Relaxed surfaces of LuMgCuAs2 (P3m1)

Miller indices refer to the conventional cell with roughly a = 4.1 Å, c = 6.8 Å. A slab's termination, or an adsorbate's site, needn't be the most stable one. Unless it was free, the lattice is the bulk crystal's, which may come from another functional.

A (11-20) slab with O added as an adsorbate (8 As, 4 Cu, 4 Lu, 4 Mg and 1 O atoms), relaxed in r2SCAN with the first 10 atoms held:
21
Lattice="6.8062 0 0 0 7.1169 0 0 0 21.4034" pbc="T T F"
As 5.337 4.823 6.235
As 1.82 2.23 6.273
Mg 2.786 4.615 6.354
Lu 0.024 0.042 6.69
Cu 4.35 2.606 6.793
Lu 0.03 3.553 8.219
Cu 4.567 5.924 8.319
Mg 2.717 1.156 8.43
As 1.756 5.878 8.363
As 5.287 1.195 8.525
Cu 4.377 2.49 10.414
As 1.778 2.343 10.489
Mg 2.695 4.723 10.471
As 5.307 4.768 10.461
Lu 0.112 7.115 10.656
Cu 4.193 6.37 11.932
As 5.195 1.374 12.397
As 1.829 5.974 12.538
Lu 0.366 3.479 12.689
Mg 2.649 1.286 13.125
O 1.512 2.533 13.889

A (11-20) slab (8 As, 4 Cu, 4 Lu and 4 Mg atoms), relaxed in r2SCAN with the first 10 atoms held:
20
Lattice="6.8062 0 0 0 7.1169 0 0 0 21.4034" pbc="T T F"
As 5.337 4.823 6.235
As 1.82 2.23 6.273
Mg 2.786 4.615 6.354
Lu 0.024 0.042 6.69
Cu 4.35 2.606 6.793
Lu 0.03 3.553 8.219
Cu 4.567 5.924 8.319
Mg 2.717 1.156 8.43
As 1.756 5.878 8.363
As 5.287 1.195 8.525
As 5.286 4.749 10.378
As 1.755 2.319 10.543
Mg 2.715 4.714 10.475
Cu 4.548 2.355 10.588
Lu 0.026 7.109 10.683
Cu 4.346 6.16 12.11
Lu 0.02 3.597 12.215
Mg 2.78 1.053 12.556
As 1.811 5.785 12.633
As 5.33 1.258 12.67
